Relaxed structures: P42/nmc Zn3P2(100) on I-42d CuGaSe2(110)

1 cell of Zn3P2(100) on 2 of CuGaSe2(110), with [010] along [1-10]; the film is strained by −1.1% and −2.4% in the plane and +1.3% along its normal. The learned potential PET-MAD placed the film on the substrate, for up to three pairs of terminations. DFT then relaxed up to 6 Å on each side of the interface, with the rest of the substrate held and the rest of the film rigid, and the same atoms of each slab alone.

The strained slab of P42/nmc Zn3P2(100) alone (48 P and 72 Zn atoms), relaxed in r2SCAN+rVV10:
120
Lattice="4.6083 6.4309 0 -8.9742 6.4309 0 0 0 35.84" pbc="T T F"
P -0.941 5.481 6.569
P 0.842 9.1 6.63
P -3.305 12.062 6.647
P -5.604 8.855 6.671
Zn -6.011 6.704 7.12
Zn -3.676 9.905 7.103
Zn -1.607 3.243 7.271
Zn -1.066 7.704 7.255
Zn -2.994 5.575 7.484
Zn 1.6 7.21 7.562
Zn 1.959 3.354 8.189
Zn -0.194 0.14 8.313
Zn -0.163 5.111 8.812
P -0.103 2.433 8.862
Zn -4.464 3.301 8.867
P 2.301 5.59 8.943
P -2.267 8.843 8.874
Zn -2.277 11.292 8.91
P -4.618 5.783 9.007
Zn -4.633 8.221 8.97
P -3.503 2.531 10.873
Zn -1.206 3.02 10.925
P -7.91 5.693 10.873
P -1.096 5.666 10.871
Zn 1.38 6.642 10.94
Zn -7.719 7.976 10.921
Zn -1.411 8.002 10.922
P -5.639 8.934 10.947
Zn -3.393 5.252 10.963
Zn -5.388 11.205 10.968
Zn -4.354 7.999 12.658
Zn -2.131 11.258 12.661
P -0.012 2.488 12.915
Zn -0.176 5.014 12.912
P 2.252 5.683 12.91
Zn -4.382 3.148 12.953
P -4.545 5.672 12.953
P -2.201 8.905 12.953
Zn -0.205 0.161 13.212
Zn 2.184 3.33 13.203
P -3.431 2.468 14.957
Zn -1.139 2.95 14.959
Zn -3.348 5.136 14.955
P -1.072 5.641 14.958
P -7.906 5.708 14.959
Zn -5.792 6.606 14.964
Zn 1.416 6.573 14.954
Zn -1.308 7.961 14.958
P -5.527 8.885 14.96
Zn -3.441 9.848 14.962
Zn -0.201 0.16 16.708
Zn 2.184 3.331 16.715
P -0.011 2.488 17.002
Zn -4.378 3.145 16.962
Zn -0.176 5.013 17.004
P -4.54 5.669 16.962
P 2.25 5.687 16.998
P -2.2 8.903 16.964
Zn -4.349 7.994 17.262
Zn -2.127 11.256 17.257
P -3.487 2.519 19.008
Zn -1.206 3.018 19.009
Zn -3.418 5.21 19.009
P -1.129 5.689 19.008
Zn 1.367 6.633 19.005
Zn -7.745 7.975 19.006
Zn -1.362 8.016 19.009
P -5.631 8.87 19.006
Zn -5.486 11.161 19.004
P -3.403 12.126 19.007
Zn -4.354 7.999 20.758
Zn -2.131 11.258 20.76
P -0.012 2.488 21.015
Zn -0.176 5.014 21.012
P 2.252 5.683 21.009
Zn -4.382 3.148 21.053
P -4.545 5.672 21.052
P -2.201 8.905 21.053
Zn -0.205 0.161 21.312
Zn 2.184 3.33 21.303
P -3.431 2.468 23.057
Zn -1.139 2.95 23.059
Zn -3.348 5.136 23.055
P -1.072 5.641 23.058
P -7.906 5.708 23.059
Zn -5.792 6.606 23.063
Zn 1.416 6.573 23.054
Zn -1.308 7.961 23.058
P -5.527 8.885 23.059
Zn -3.441 9.848 23.062
Zn -0.223 0.181 24.813
Zn 2.185 3.331 24.764
P -4.559 5.609 25.037
P -2.143 8.966 25.041
P 0.011 2.525 25.078
Zn -0.23 5.046 25.125
P 2.236 5.651 25.073
Zn -4.268 3.088 25.155
Zn -6.804 4.893 25.295
Zn -4.202 7.903 25.323
Zn -7.653 8.096 27.001
Zn -5.504 11.111 26.995
Zn -1.146 3.105 27.07
P -8.107 5.829 27.089
P -1.257 5.791 27.091
Zn 1.32 6.559 27.064
P -3.347 2.428 27.209
Zn -3.573 5.262 27.182
Zn -1.471 8.161 27.188
P -5.405 8.768 27.159
Zn -6.695 4.821 28.58
Zn -0.675 0.508 28.82
Zn -3.908 7.704 28.829
Zn 2.301 3.244 28.91
Zn -0.089 4.947 28.871
Zn -4.457 3.239 29.082
P 0.092 2.61 29.172
P 2.183 5.542 29.162
P -4.619 5.574 29.25
P -2.111 9.047 29.255

The interface (24 Cu, 24 Ga, 48 P, 48 Se and 72 Zn atoms), relaxed in r2SCAN+rVV10:
216
Lattice="4.6083 6.4309 0 -8.9742 6.4309 0 0 0 60.48" pbc="T T F"
Se -3.401 2.473 6.918
Se -5.584 8.904 6.918
Se -7.938 5.701 7.26
Se -1.146 5.7 7.26
Ga -5.898 6.819 7.838
Ga 0.893 6.819 7.838
Cu -1.494 3.41 7.864
Cu -3.676 9.841 7.864
Cu -6.474 9.459 9.06
Cu 0.317 9.459 9.06
Se 0.098 2.423 9.273
Se -4.485 5.522 9.268
Se 2.306 5.522 9.268
Ga -2.25 6.434 9.257
Ga 4.541 6.435 9.257
Se -2.085 8.853 9.273
Ga -1.067 3.226 11.228
Se -7.863 5.647 11.248
Se -1.071 5.647 11.248
Cu -5.586 6.423 11.213
Cu 1.205 6.423 11.213
Se -5.537 8.832 11.204
Se 1.254 8.832 11.204
Ga -3.25 9.657 11.228
Cu 0 0 13.207
Se 0.021 2.399 13.222
Ga -4.487 3.215 13.207
Ga 2.304 3.215 13.207
Se -4.448 5.639 13.191
Se 2.343 5.639 13.191
Cu -2.183 6.431 13.207
Se -2.161 8.83 13.222
Se -3.356 2.424 15.2
Cu -1.091 3.215 15.184
Se -1.07 5.615 15.169
Ga -5.579 6.431 15.184
Ga 1.213 6.431 15.184
Se -5.539 8.855 15.2
Cu -3.274 9.646 15.184
Se -3.253 12.045 15.169
Se 0.039 2.424 17.147
Se -2.144 8.855 17.147
Ga 0 0 17.162
Cu -4.487 3.215 17.162
Cu 2.304 3.215 17.162
Se -4.466 5.615 17.178
Se 2.326 5.615 17.178
Ga -2.183 6.431 17.162
Ga -1.091 3.215 19.14
Cu -5.579 6.431 19.14
Cu 1.213 6.431 19.14
Se -5.557 8.83 19.125
Se 1.234 8.83 19.125
Ga -3.274 9.646 19.14
Se -7.843 5.639 19.155
Se -1.052 5.639 19.155
Cu 0 0 21.118
Se 0.021 2.399 21.133
Ga -4.487 3.215 21.118
Ga 2.304 3.215 21.118
Se -4.448 5.639 21.103
Se 2.343 5.639 21.103
Cu -2.183 6.431 21.118
Se -2.161 8.83 21.133
Se -3.356 2.424 23.111
Cu -1.091 3.215 23.096
Se -1.07 5.615 23.081
Ga -5.579 6.431 23.096
Ga 1.213 6.431 23.096
Se -5.539 8.855 23.111
Cu -3.274 9.646 23.096
Se -3.253 12.045 23.081
Se 0.039 2.429 25.044
Se -2.129 8.829 25.031
Ga -0.003 0.003 25.077
Cu -4.492 3.218 25.065
Cu 2.297 3.217 25.072
Se -4.465 5.602 25.073
Se 2.326 5.608 25.081
Ga -2.177 6.402 25.089
Se -3.384 2.426 27.027
Ga -1.104 3.223 27.029
Cu -5.595 6.409 27.017
Cu 1.15 6.491 26.952
Se -5.571 8.794 27.01
Ga -3.319 9.631 26.966
Se -1.073 5.648 27.114
Se -3.235 12.037 27.063
Se 0.09 2.219 28.899
Ga -4.394 3.331 29.05
Se 2.153 5.617 28.988
Se -4.424 5.729 28.983
Se -2.113 8.878 28.966
Ga -6.64 9.679 29.018
Cu -4.45 12.631 29.086
Cu -2.098 6.487 29.24
Zn -5.781 6.624 30.798
Zn -1.006 3.082 30.89
Zn -3.416 9.783 30.881
P -3.421 2.543 31.025
P -1.16 5.451 31.013
P -7.906 5.692 31.042
P -5.606 8.944 31.001
Zn 3.254 5.496 31.135
Zn -0.731 7.675 31.469
Zn -3.252 4.806 31.706
P -0.093 2.474 33
Zn 2.184 3.146 32.977
P -2.198 8.788 32.98
Zn -2.135 11.087 33.027
Zn -0.085 5.227 33.064
P 2.204 5.732 33.138
Zn -8.647 6.634 33.118
Zn 2.106 8.079 33.12
P -4.731 5.739 33.167
Zn -4.321 7.981 33.224
Zn -0.959 7.997 34.82
Zn -3.383 4.859 34.888
P -5.67 8.986 35.04
P -3.443 2.512 35.129
Zn -0.933 3.167 35.075
Zn 3.249 5.111 35.104
P -1.17 5.671 35.147
P -3.31 12.085 35.126
Zn -5.795 6.642 35.38
Zn -3.443 9.747 35.382
P -0.064 2.505 37.135
Zn -4.741 3.411 37.142
Zn 0.025 5.16 37.136
P -4.571 5.701 37.137
P 2.298 5.682 37.136
Zn -8.758 6.611 37.138
Zn -2.447 6.573 37.14
Zn 2.044 8 37.133
P -2.206 8.858 37.138
Zn -6.759 9.458 37.132
Zn -5.814 6.62 38.886
Zn -3.442 9.772 38.893
P -3.452 2.526 39.14
Zn -1.01 3.184 39.14
P -1.154 5.701 39.142
Zn 3.18 5.035 39.182
P -5.652 8.952 39.176
P -3.35 12.122 39.18
Zn -3.359 4.876 39.435
Zn -0.984 8.028 39.44
Zn 0.13 0.221 41.187
P -0.131 2.541 41.187
Zn 2.142 3.054 41.183
Zn -6.666 4.82 41.185
Zn -0.044 5.193 41.188
P 2.234 5.72 41.186
P -4.592 5.805 41.185
Zn 1.952 8.042 41.188
Zn -4.348 8.087 41.182
P -2.225 8.961 41.184
Zn -3.362 4.88 42.939
Zn -0.99 8.032 42.936
P -3.456 2.53 43.231
Zn -1.013 3.187 43.231
Zn 3.18 5.035 43.19
P -1.156 5.702 43.231
P -5.648 8.952 43.188
P -3.35 12.123 43.193
Zn -5.817 6.623 43.49
Zn -3.441 9.772 43.481
P -0.064 2.505 45.235
Zn -4.741 3.411 45.241
Zn 0.025 5.16 45.236
P -4.571 5.701 45.237
P 2.298 5.682 45.236
Zn -8.758 6.611 45.237
Zn -2.447 6.573 45.24
Zn 2.044 8 45.233
P -2.206 8.858 45.238
Zn -6.759 9.458 45.232
Zn -5.814 6.62 46.986
Zn -3.442 9.772 46.993
P -3.452 2.526 47.24
Zn -1.01 3.184 47.24
P -1.154 5.701 47.242
Zn 3.18 5.035 47.282
P -5.652 8.952 47.276
P -3.35 12.122 47.28
Zn -3.359 4.876 47.535
Zn -0.984 8.028 47.54
Zn -6.642 4.796 49.225
Zn -4.351 8.01 49.217
P -2.272 8.956 49.249
Zn 0.12 0.232 49.251
P -0.155 2.553 49.311
Zn 2.126 3.04 49.253
Zn -0.044 5.241 49.267
P -4.564 5.739 49.297
P 2.256 5.705 49.309
Zn 1.928 8.024 49.255
Zn -1.264 8.213 51.214
P 1.044 8.969 51.247
Zn -1.148 3.263 51.311
Zn -3.525 4.973 51.264
P -7.921 5.689 51.259
P -1.228 5.788 51.254
P -5.612 8.907 51.252
Zn 3.153 5.053 51.35
Zn -5.846 6.634 51.904
Zn -3.561 9.867 51.927
Zn 0.018 0.61 52.773
Zn 1.744 3.008 52.759
Zn 0.334 5.266 52.812
Zn 2.04 7.658 52.805
Zn -4.929 3.552 53.067
Zn -2.628 6.76 53.072
P -0.376 2.723 53.545
P -4.543 5.704 53.531
P -2.24 8.921 53.506
P 2.473 5.55 53.599

The strained slab of P42/nmc Zn3P2(100) alone (48 P and 72 Zn atoms), relaxed in r2SCAN+rVV10:
120
Lattice="4.6083 6.4309 0 -8.9742 6.4309 0 0 0 35.84" pbc="T T F"
P -3.374 2.621 6.547
P -1.243 5.576 6.549
P -5.527 9.059 6.623
P -3.425 11.986 6.622
Zn -1.11 3.232 6.784
Zn 3.284 4.965 6.939
Zn -3.319 9.691 6.899
Zn -6.297 6.962 7.008
Zn -0.583 7.726 7.032
Zn -3.319 4.828 7.241
P 0.025 2.423 8.64
Zn -0.209 5.259 8.629
Zn 1.867 8.173 8.628
P -4.721 5.835 8.743
P 2.125 5.793 8.732
P -2.062 8.789 8.691
Zn 2.23 3.136 8.755
Zn -8.895 6.538 8.755
Zn -4.296 8.104 8.803
Zn -2.115 11.122 8.803
Zn -3.427 4.902 10.532
Zn -0.859 7.921 10.522
Zn -0.908 3.089 10.685
Zn 3.142 5.08 10.714
P -3.397 2.546 10.788
P -1.18 5.622 10.791
P -5.617 8.967 10.762
P -3.361 12.091 10.764
Zn -5.821 6.625 11.027
Zn -3.441 9.772 11.088
P -0.058 2.494 12.785
Zn -4.735 3.401 12.791
Zn 0.032 5.15 12.786
P -4.564 5.69 12.787
P 2.305 5.672 12.786
Zn -8.752 6.6 12.787
Zn -2.441 6.563 12.79
Zn 2.051 7.99 12.783
P -2.2 8.847 12.787
Zn -6.752 9.447 12.782
Zn -5.808 6.609 14.536
Zn -3.436 9.762 14.543
P -3.445 2.516 14.79
Zn -1.003 3.174 14.79
Zn 3.186 5.025 14.832
P -1.147 5.691 14.792
P -5.645 8.942 14.826
P -3.344 12.112 14.83
Zn -3.352 4.866 15.085
Zn -0.977 8.018 15.09
Zn 0.137 0.21 16.837
P -0.124 2.531 16.836
Zn 2.149 3.044 16.833
Zn -6.659 4.809 16.834
Zn -0.037 5.183 16.837
P 2.241 5.71 16.836
P -4.586 5.794 16.835
Zn 1.959 8.032 16.837
Zn -4.342 8.077 16.832
P -2.218 8.951 16.834
Zn -3.355 4.869 18.588
Zn -0.983 8.022 18.586
Zn 3.186 5.025 18.84
P -5.641 8.941 18.837
P -3.343 12.113 18.843
P -3.449 2.52 18.88
Zn -1.007 3.176 18.881
P -1.149 5.692 18.881
Zn -5.81 6.612 19.14
Zn -3.435 9.762 19.131
P -0.058 2.494 20.885
Zn -4.735 3.401 20.891
Zn 0.032 5.15 20.886
P -4.564 5.69 20.887
P 2.305 5.672 20.886
Zn -8.752 6.6 20.887
Zn -2.441 6.563 20.89
Zn 2.051 7.99 20.883
P -2.2 8.847 20.887
Zn -6.752 9.447 20.882
Zn -5.808 6.609 22.636
Zn -3.436 9.762 22.643
P -3.445 2.516 22.89
Zn -1.003 3.174 22.89
Zn 3.186 5.025 22.932
P -1.147 5.691 22.892
P -5.645 8.942 22.926
P -3.344 12.112 22.93
Zn -3.352 4.866 23.185
Zn -0.977 8.018 23.19
Zn 0.127 0.222 24.901
Zn 2.133 3.03 24.903
Zn -6.635 4.786 24.875
Zn -0.037 5.231 24.917
P -4.557 5.729 24.947
Zn -4.344 8 24.866
Zn 1.935 8.014 24.905
P -2.265 8.946 24.899
P -0.148 2.543 24.961
P 2.262 5.695 24.959
Zn -3.518 4.963 26.914
P -7.915 5.678 26.909
P -1.221 5.778 26.904
Zn -1.257 8.203 26.864
P -5.605 8.897 26.902
P 1.051 8.959 26.897
Zn -1.141 3.252 26.961
Zn 3.159 5.043 27
Zn -5.839 6.624 27.554
Zn -3.554 9.856 27.577
Zn 0.024 0.6 28.423
Zn 1.751 2.997 28.409
Zn 0.341 5.256 28.462
Zn 2.047 7.648 28.455
Zn -4.922 3.541 28.717
Zn -2.621 6.75 28.722
P -0.37 2.713 29.195
P 2.48 5.54 29.249
P -4.536 5.693 29.181
P -2.234 8.911 29.156

The interface (24 Cu, 24 Ga, 48 P, 48 Se and 72 Zn atoms), relaxed in r2SCAN+rVV10:
216
Lattice="4.6083 6.4309 0 -8.9742 6.4309 0 0 0 61.44" pbc="T T F"
Se -3.401 2.473 6.633
Se -5.584 8.904 6.633
Se -7.938 5.701 6.975
Se -1.146 5.7 6.975
Cu -1.494 3.41 7.578
Ga -5.898 6.819 7.553
Ga 0.893 6.819 7.553
Cu -3.676 9.841 7.578
Cu -6.474 9.459 8.775
Cu 0.317 9.459 8.775
Se 0.098 2.423 8.987
Se -4.485 5.522 8.983
Se 2.306 5.522 8.983
Ga -2.25 6.434 8.972
Ga 4.541 6.435 8.972
Se -2.085 8.853 8.987
Ga -1.067 3.226 10.943
Cu -5.586 6.423 10.928
Cu 1.205 6.423 10.928
Se -5.537 8.832 10.919
Se 1.254 8.832 10.919
Ga -3.25 9.657 10.943
Se -7.863 5.647 10.963
Se -1.071 5.647 10.963
Cu 0 0 12.921
Se 0.021 2.399 12.937
Ga -4.487 3.215 12.921
Ga 2.304 3.215 12.921
Se -4.448 5.639 12.906
Se 2.343 5.639 12.906
Cu -2.183 6.431 12.921
Se -2.161 8.83 12.937
Se -3.356 2.424 14.915
Cu -1.091 3.215 14.899
Se -1.07 5.615 14.884
Ga -5.579 6.431 14.899
Ga 1.213 6.431 14.899
Se -5.539 8.855 14.915
Cu -3.274 9.646 14.899
Se -3.253 12.045 14.884
Ga 0 0 16.877
Se 0.039 2.424 16.862
Cu -4.487 3.215 16.877
Cu 2.304 3.215 16.877
Se -4.466 5.615 16.893
Se 2.326 5.615 16.893
Ga -2.183 6.431 16.877
Se -2.144 8.855 16.862
Se -5.557 8.83 18.84
Se 1.234 8.83 18.84
Ga -1.091 3.215 18.855
Se -7.843 5.639 18.87
Se -1.052 5.639 18.87
Cu -5.579 6.431 18.855
Cu 1.213 6.431 18.855
Ga -3.274 9.646 18.855
Cu 0 0 20.833
Se 0.021 2.399 20.848
Ga -4.487 3.215 20.833
Ga 2.304 3.215 20.833
Se -4.448 5.639 20.818
Se 2.343 5.639 20.818
Cu -2.183 6.431 20.833
Se -2.161 8.83 20.848
Se -3.356 2.424 22.826
Cu -1.091 3.215 22.811
Se -1.07 5.615 22.796
Ga -5.579 6.431 22.811
Ga 1.213 6.431 22.811
Se -5.539 8.855 22.826
Cu -3.274 9.646 22.811
Se -3.253 12.045 22.796
Se 0.052 2.426 24.763
Se -4.458 5.613 24.785
Se 2.343 5.575 24.779
Ga -8.967 6.435 24.796
Ga -2.176 6.447 24.791
Se -2.168 8.864 24.77
Cu 0.096 9.652 24.78
Cu -6.64 9.601 24.864
Cu -5.576 6.596 26.646
Cu 1.234 6.384 26.739
Se 1.232 8.784 26.678
Ga -1.111 3.217 26.758
Se -7.785 5.634 26.753
Se -1.046 5.647 26.771
Ga -3.301 9.6 26.805
Se -5.609 8.932 26.941
Cu 4.317 6.633 28.272
Se -4.625 5.637 28.633
Ga 0.036 9.649 28.636
Se 0.079 2.457 28.723
Se 2.308 5.619 28.703
Cu -2.319 6.422 28.71
Se -2.242 8.845 28.789
Ga -6.466 9.65 29.272
P -1.07 5.79 30.519
P -3.401 2.555 30.553
Zn 1.145 6.618 30.605
Zn -1.183 3.417 30.666
Zn -3.357 5.12 30.72
Zn 2.228 3.341 31.814
P -2.472 9.17 32.338
P 2.253 5.608 32.449
Zn -1.749 6.891 32.445
Zn -0.078 9.349 32.449
P 0.11 2.564 32.457
P -4.624 5.863 32.467
Zn -0.483 0.401 32.577
Zn -4.587 8.139 32.659
Zn -6.698 5.017 32.836
Zn -1.282 3.478 34.102
Zn 1.012 6.641 34.153
P -3.475 2.594 34.481
Zn -3.639 5.186 34.461
P -1.204 5.823 34.506
P -8.054 5.855 34.516
P -5.696 9.067 34.493
Zn -3.253 9.663 34.513
Zn 1.112 1.793 34.653
Zn 3.326 4.956 34.68
Zn -2.208 1.676 36.513
P -0.094 2.57 36.513
Zn 0.051 4.862 36.51
Zn -6.855 5.341 36.516
P -4.566 5.821 36.514
P 2.134 5.827 36.513
Zn -2.07 6.764 36.511
Zn -4.799 8.147 36.516
P -2.316 9.082 36.515
Zn -0.034 9.581 36.515
Zn 1.183 1.7 38.264
Zn 3.406 4.959 38.267
P -3.449 2.619 38.521
Zn -3.613 5.145 38.518
P -1.185 5.815 38.516
P -7.982 5.803 38.559
P -5.638 9.036 38.56
Zn -3.211 9.71 38.559
Zn -1.253 3.461 38.809
Zn 0.966 6.723 38.819
Zn -0.255 0.307 40.57
P 0.01 2.586 40.566
Zn 2.096 3.549 40.568
Zn -6.785 5.267 40.561
P -4.509 5.772 40.564
P 2.24 5.84 40.565
Zn -2.021 6.704 40.56
Zn -4.745 8.092 40.564
P -2.26 9.031 40.563
Zn 0.032 9.512 40.566
Zn -1.253 3.462 42.321
Zn 0.97 6.722 42.314
P -3.448 2.62 42.608
Zn -3.613 5.145 42.61
P -7.977 5.801 42.568
P -1.187 5.818 42.604
P -5.637 9.034 42.57
Zn -3.207 9.707 42.568
Zn 1.188 1.695 42.868
Zn 3.41 4.957 42.863
Zn -2.208 1.676 44.613
P -0.094 2.57 44.612
Zn 0.051 4.862 44.61
Zn -6.855 5.341 44.616
P -4.566 5.821 44.614
P 2.134 5.827 44.613
Zn -2.07 6.764 44.611
Zn -4.799 8.147 44.615
P -2.316 9.082 44.615
Zn -0.034 9.581 44.615
Zn 1.183 1.7 46.364
Zn 3.406 4.959 46.367
P -3.449 2.619 46.621
Zn -3.613 5.145 46.618
P -1.185 5.815 46.616
P -7.982 5.803 46.658
P -5.638 9.036 46.659
Zn -3.211 9.71 46.659
Zn -1.253 3.461 46.909
Zn 0.966 6.723 46.918
Zn -0.255 0.307 48.669
P 0.01 2.586 48.666
Zn 2.096 3.549 48.668
Zn -6.785 5.267 48.661
P -4.509 5.772 48.664
P 2.24 5.84 48.665
Zn -2.021 6.704 48.66
Zn -4.745 8.092 48.664
P -2.26 9.031 48.663
Zn 0.032 9.512 48.665
Zn -1.37 3.545 50.215
Zn 0.971 6.731 50.401
P -3.449 2.639 50.724
Zn -3.775 5.257 50.733
P -7.941 5.776 50.652
P -1.184 5.81 50.716
P -5.592 9.04 50.653
Zn -3.118 9.668 50.815
Zn 3.423 4.971 50.984
Zn -7.753 8.121 51.093
Zn -1.928 1.643 52.321
Zn 0.238 4.682 52.318
Zn -4.79 3.491 52.426
Zn -2.423 6.8 52.416
P 2.073 5.936 52.662
Zn -6.91 5.572 52.796
Zn -5.056 8.148 52.804
P 0.028 2.54 52.937
P -4.462 5.76 52.926
P -2.167 8.981 52.919
Zn 3.473 4.941 54.142
Zn -7.476 7.926 54.511
Zn -3.342 9.83 54.716
P -5.571 9.156 54.827
P -3.426 12.157 54.819

The strained slab of P42/nmc Zn3P2(100) alone (48 P and 72 Zn atoms), relaxed in r2SCAN+rVV10:
120
Lattice="4.6083 6.4309 0 -8.9742 6.4309 0 0 0 38.4" pbc="T T F"
P -3.389 2.678 6.905
P -1.237 5.685 6.902
Zn -3.473 5.011 7.106
Zn 0.694 6.892 7.28
Zn -1.32 3.471 7.611
P 2.157 5.847 8.839
P -4.666 5.864 8.885
Zn -1.723 6.695 8.937
P -2.354 9.077 8.855
Zn 0.107 9.247 8.942
P 0.08 2.475 9.099
Zn 1.932 3.702 9.433
Zn -6.655 4.922 9.365
Zn 4.111 6.761 9.431
Zn -4.404 8.049 9.372
Zn 0.95 6.705 10.676
Zn -1.284 3.443 10.767
Zn -3.7 5.174 10.977
Zn -3.047 9.582 11.045
P -3.493 2.624 11.113
P -7.979 5.773 11.082
P -1.225 5.802 11.113
P -5.642 9.02 11.086
Zn 1.168 1.686 11.365
Zn -5.459 11.294 11.557
Zn -2.207 1.654 13.122
P -0.092 2.548 13.122
Zn 0.052 4.84 13.119
Zn -6.854 5.319 13.125
P -4.565 5.798 13.124
P 2.135 5.804 13.122
Zn -2.069 6.742 13.12
Zn -4.798 8.125 13.125
P -2.315 9.06 13.124
Zn -0.033 9.559 13.125
Zn 1.184 1.677 14.874
Zn 3.407 4.937 14.876
P -3.448 2.597 15.131
Zn -3.612 5.123 15.128
P -1.184 5.793 15.125
P -7.981 5.781 15.168
P -5.637 9.014 15.169
Zn -3.21 9.688 15.169
Zn -1.252 3.439 15.418
Zn 0.967 6.701 15.428
Zn -0.254 0.284 17.179
P 0.011 2.564 17.175
Zn 2.097 3.526 17.178
Zn -6.784 5.245 17.171
P -4.508 5.75 17.173
P 2.241 5.818 17.174
Zn -2.02 6.682 17.17
Zn -4.744 8.07 17.174
P -2.259 9.009 17.172
Zn 0.033 9.49 17.175
Zn -1.252 3.44 18.931
Zn 0.971 6.7 18.923
P -3.447 2.598 19.218
Zn -3.612 5.123 19.22
P -7.976 5.779 19.178
P -1.186 5.796 19.214
P -5.636 9.012 19.18
Zn -3.206 9.685 19.178
Zn 1.189 1.673 19.478
Zn 3.411 4.935 19.472
Zn -2.207 1.654 21.222
P -0.092 2.548 21.222
Zn 0.052 4.84 21.219
Zn -6.854 5.319 21.225
P -4.565 5.798 21.224
P 2.135 5.804 21.222
Zn -2.069 6.742 21.22
Zn -4.798 8.125 21.225
P -2.315 9.06 21.224
Zn -0.033 9.559 21.224
Zn 1.184 1.677 22.973
Zn 3.407 4.937 22.976
P -3.448 2.597 23.231
Zn -3.612 5.123 23.228
P -1.184 5.793 23.225
P -7.981 5.781 23.268
P -5.637 9.014 23.269
Zn -3.21 9.688 23.269
Zn -1.252 3.439 23.518
Zn 0.967 6.701 23.528
Zn -0.254 0.284 25.279
P 0.011 2.564 25.275
Zn 2.097 3.526 25.278
Zn -6.784 5.245 25.271
P -4.508 5.75 25.273
P 2.241 5.818 25.274
Zn -2.02 6.682 25.27
Zn -4.744 8.07 25.274
P -2.259 9.009 25.272
Zn 0.033 9.49 25.275
Zn -1.369 3.523 26.825
Zn 0.972 6.708 27.011
P -3.448 2.616 27.333
Zn -3.774 5.235 27.343
P -7.94 5.754 27.262
P -1.183 5.788 27.325
P -5.591 9.017 27.263
Zn -3.117 9.646 27.424
Zn 3.424 4.949 27.593
Zn -7.752 8.099 27.703
Zn -1.927 1.621 28.93
Zn 0.239 4.66 28.927
Zn -4.789 3.469 29.036
Zn -2.422 6.778 29.026
P 2.074 5.914 29.271
Zn -6.908 5.55 29.405
Zn -5.055 8.125 29.413
P 0.029 2.518 29.546
P -4.461 5.738 29.536
P -2.166 8.959 29.528
Zn 3.474 4.918 30.751
Zn -7.475 7.904 31.12
Zn -3.341 9.808 31.325
P -5.57 9.134 31.436
P -3.425 12.135 31.428
